Relaxed point defects in ZnSnO3 (R3c)

Each is one defect in a periodic cell, named by the atoms that it adds and removes. Nearby atoms may have rearranged, and its site needn't be the most stable one. Unless it was free, the lattice is the bulk crystal's, which may come from another functional.

One O vacancy (O47Sn16Zn16, charge +2), loosely relaxed in r2SCAN:
79
Lattice="-5.27 -9.1279 0 -10.54 0 0 -5.27 -3.0426 -9.3469" pbc="T T T"
Sn -15.818 -12.153 -9.327
Sn -13.18 -7.644 -9.306
Sn -7.904 -7.602 -9.326
O -9.049 -9.114 -8.384
O -13.921 -5.984 -8.362
O -8.667 -5.974 -8.355
O -11.607 -4.503 -8.38
O -6.279 -4.491 -8.35
O -8.748 -3.196 -8.35
O -16.58 -10.536 -8.335
O -14.239 -9.08 -8.324
O -16.678 -7.756 -8.338
O -11.37 -7.829 -8.33
O -14.078 -3.198 -8.333
Zn -18.47 -10.655 -7.73
Zn -15.799 -6.087 -7.674
Zn -10.555 -6.046 -7.718
Zn -13.399 -10.655 -7.526
Sn -15.865 -9.1 -6.977
Sn -13.178 -4.574 -6.984
Sn -7.909 -4.569 -6.992
Sn -10.475 -8.974 -6.864
O -9.553 -10.579 -6.067
O -12.325 -9.334 -6.114
O -7.147 -2.871 -6.101
O -14.804 -10.552 -5.973
O -17.647 -9.27 -6.011
O -15.063 -7.494 -6
O -9.703 -7.405 -5.965
O -12.112 -6.049 -6.036
O -6.848 -6 -6.013
O -14.954 -4.725 -6.008
O -9.698 -4.701 -6.017
O -12.447 -2.916 -6.039
Zn -13.174 -7.608 -5.369
Zn -10.564 -3.031 -5.392
Zn -5.276 -3.047 -5.387
Zn -7.842 -7.562 -5.281
Sn -2.647 -1.52 -4.661
Sn -10.528 -6.052 -4.624
Sn -5.254 -6.067 -4.643
Sn -7.901 -1.532 -4.627
O -13.909 -8.997 -3.707
O -8.647 -9.028 -3.656
O -11.58 -7.559 -3.711
O -6.305 -7.54 -3.663
O -11.325 -4.454 -3.683
O -6.028 -4.449 -3.68
O -8.942 -3.013 -3.717
O -3.686 -2.98 -3.708
O -11.393 -1.7 -3.687
O -6.113 -1.67 -3.688
O -14.029 -6.251 -3.645
O -8.735 -6.243 -3.633
Zn -15.806 -9.14 -3.212
Zn -10.531 -9.109 -3.009
Zn -13.197 -4.552 -3.032
Zn -7.899 -4.552 -3.033
Sn -13.169 -7.608 -2.311
Sn -7.895 -7.616 -2.281
Sn -10.534 -3.091 -2.343
Sn -5.26 -3.03 -2.336
O -9.479 -4.543 -1.352
O -4.194 -4.478 -1.367
O -9.665 -1.492 -1.442
O -12.146 -9.077 -1.344
O -6.854 -9.085 -1.284
O -14.978 -7.782 -1.288
O -9.697 -7.773 -1.339
O -12.432 -5.99 -1.311
O -7.026 -3.291 -1.348
O -12.3 -3.198 -1.329
O -4.533 -1.409 -1.333
O -7.105 -6.097 -1.182
Zn -5.2 -6.03 -0.77
Zn -10.545 -6.089 -0.696
Zn -7.797 -1.595 -0.712
Zn -2.662 -1.538 -0.708
Sn -10.446 -0.2 -0.142

O in place of one Sn atom (O49Sn15Zn16, charge +4), loosely relaxed in r2SCAN:
80
Lattice="-5.27 -9.1279 0 -10.54 0 0 -5.27 -3.0426 -9.3469" pbc="T T T"
Sn -13.17 -7.622 -9.331
Sn -7.893 -7.6 -9.324
Sn -10.555 -3.06 -9.317
O -5.554 -3.066 -8.786
O -16.567 -10.518 -8.391
O -14.208 -9.092 -8.357
O -9.013 -9.121 -8.412
O -11.35 -7.891 -8.389
O -16.631 -7.735 -8.364
O -13.922 -5.941 -8.403
O -8.588 -5.899 -8.381
O -13.801 -3.226 -8.377
O -8.711 -3.229 -8.386
O -11.31 -11.045 -8.304
O -11.53 -4.552 -8.336
O -6.179 -4.214 -8.345
Zn -18.45 -10.645 -7.688
Zn -10.521 -6.131 -7.725
Zn -13.282 -10.668 -7.6
Zn -15.737 -6.106 -7.596
Sn -15.817 -9.117 -6.978
Sn -10.469 -9.053 -6.891
Sn -13.12 -4.573 -6.938
Sn -8.007 -4.542 -6.892
O -9.495 -10.641 -6.098
O -17.66 -9.307 -6.1
O -12.314 -9.343 -6.099
O -9.717 -7.389 -6.066
O -12.121 -6.106 -6.055
O -6.823 -6.006 -6.102
O -14.983 -4.726 -6.081
O -14.762 -10.597 -6.038
O -15.048 -7.472 -6.046
O -9.791 -4.685 -6.002
O -12.395 -2.918 -5.967
O -7.177 -2.935 -5.997
Zn -13.18 -7.644 -5.335
Zn -7.855 -7.585 -5.33
Zn -10.546 -2.996 -5.264
Zn -5.285 -3.049 -5.337
Sn -7.905 -10.626 -4.634
Sn -15.784 -6.095 -4.628
Sn -10.555 -6.07 -4.628
Sn -7.924 -1.522 -4.614
O -8.733 -8.963 -3.798
O -13.95 -6.212 -3.76
O -13.96 -8.973 -3.74
O -11.575 -7.58 -3.714
O -6.319 -7.6 -3.739
O -8.716 -6.221 -3.719
O -11.321 -4.43 -3.668
O -6.016 -4.448 -3.691
O -8.969 -3.044 -3.744
O -3.683 -2.966 -3.685
O -6.1 -1.679 -3.708
O -11.325 -1.611 -3.689
Zn -10.556 -9.139 -2.962
Zn -13.199 -4.534 -3.011
Zn -7.893 -4.545 -3.009
Zn -15.819 -9.135 -2.64
Sn -13.161 -7.587 -2.339
Sn -7.936 -7.589 -2.346
Sn -10.522 -3.077 -2.293
Sn -5.286 -3.031 -2.301
O -15.015 -7.706 -1.553
O -6.966 -9.139 -1.527
O -9.715 -1.422 -1.516
O -12.152 -9.107 -1.365
O -9.753 -7.782 -1.397
O -9.483 -4.573 -1.367
O -7.106 -3.177 -1.351
O -4.522 -1.389 -1.361
O -12.423 -5.957 -1.348
O -7.115 -6.021 -1.31
O -4.221 -4.493 -1.343
O -12.306 -3.166 -1.308
Zn -10.554 -6.095 -0.659
Zn -5.214 -6.121 -0.711
Zn -2.641 -1.482 -0.715
Zn -8.034 -1.433 -0.567

O in place of one Sn atom (O49Sn15Zn16, charge +3, atomic moments summing to 4.4 μB), loosely relaxed in r2SCAN:
80
Lattice="-5.27 -9.1279 0 -10.54 0 0 -5.27 -3.0426 -9.3469" pbc="T T T"
Sn -13.174 -7.619 -9.33
Sn -7.899 -7.593 -9.329
Sn -10.55 -3.046 -9.345
O -11.4 -11.091 -8.414
O -16.548 -10.52 -8.381
O -9.025 -9.111 -8.415
O -11.36 -7.869 -8.379
O -13.929 -5.939 -8.387
O -8.625 -5.945 -8.351
O -11.558 -4.525 -8.353
O -6.264 -4.292 -8.391
O -13.669 -3.211 -8.422
O -8.742 -3.243 -8.394
O -14.207 -9.076 -8.339
O -16.655 -7.744 -8.347
O -5.461 -3.132 -8.324
Zn -18.428 -10.584 -7.716
Zn -10.539 -6.112 -7.719
Zn -13.324 -10.679 -7.605
Zn -15.763 -6.104 -7.633
Sn -15.821 -9.109 -6.983
Sn -10.486 -9.058 -6.905
Sn -13.126 -4.583 -6.923
Sn -7.993 -4.56 -6.926
O -9.507 -10.635 -6.106
O -17.644 -9.298 -6.084
O -12.328 -9.341 -6.091
O -12.105 -6.094 -6.059
O -6.826 -6.004 -6.078
O -14.97 -4.711 -6.063
O -14.78 -10.593 -6.025
O -15.044 -7.477 -6.034
O -9.734 -7.42 -6.046
O -9.764 -4.709 -6.012
O -7.179 -2.941 -6.021
O -12.401 -2.931 -5.947
Zn -13.173 -7.626 -5.358
Zn -7.859 -7.584 -5.382
Zn -10.54 -3.024 -5.317
Zn -5.286 -3.044 -5.336
Sn -7.913 -10.62 -4.653
Sn -15.785 -6.087 -4.641
Sn -10.547 -6.072 -4.636
Sn -7.927 -1.525 -4.628
O -8.722 -8.963 -3.787
O -13.963 -6.23 -3.751
O -13.973 -9.019 -3.677
O -11.585 -7.584 -3.74
O -6.304 -7.582 -3.714
O -8.727 -6.198 -3.714
O -6.012 -4.459 -3.682
O -11.322 -4.438 -3.673
O -8.983 -3.014 -3.732
O -3.678 -2.957 -3.685
O -6.113 -1.701 -3.722
O -11.379 -1.589 -3.617
Zn -10.551 -9.152 -3.008
Zn -13.204 -4.539 -3.026
Zn -7.895 -4.524 -3.034
Zn -15.806 -9.109 -2.684
Sn -7.949 -7.564 -2.374
Sn -13.139 -7.583 -2.342
Sn -10.542 -3.078 -2.306
Sn -5.273 -3.032 -2.313
O -6.934 -9.1 -1.525
O -14.977 -7.692 -1.519
O -12.121 -9.095 -1.398
O -9.714 -7.76 -1.372
O -9.485 -4.543 -1.354
O -4.206 -4.498 -1.366
O -7.08 -3.203 -1.357
O -9.758 -1.417 -1.442
O -4.517 -1.392 -1.372
O -7.121 -6.034 -1.287
O -12.413 -5.949 -1.349
O -12.301 -3.154 -1.284
Zn -5.22 -6.104 -0.753
Zn -10.543 -6.088 -0.678
Zn -7.967 -1.497 -0.685
Zn -2.628 -1.461 -0.731
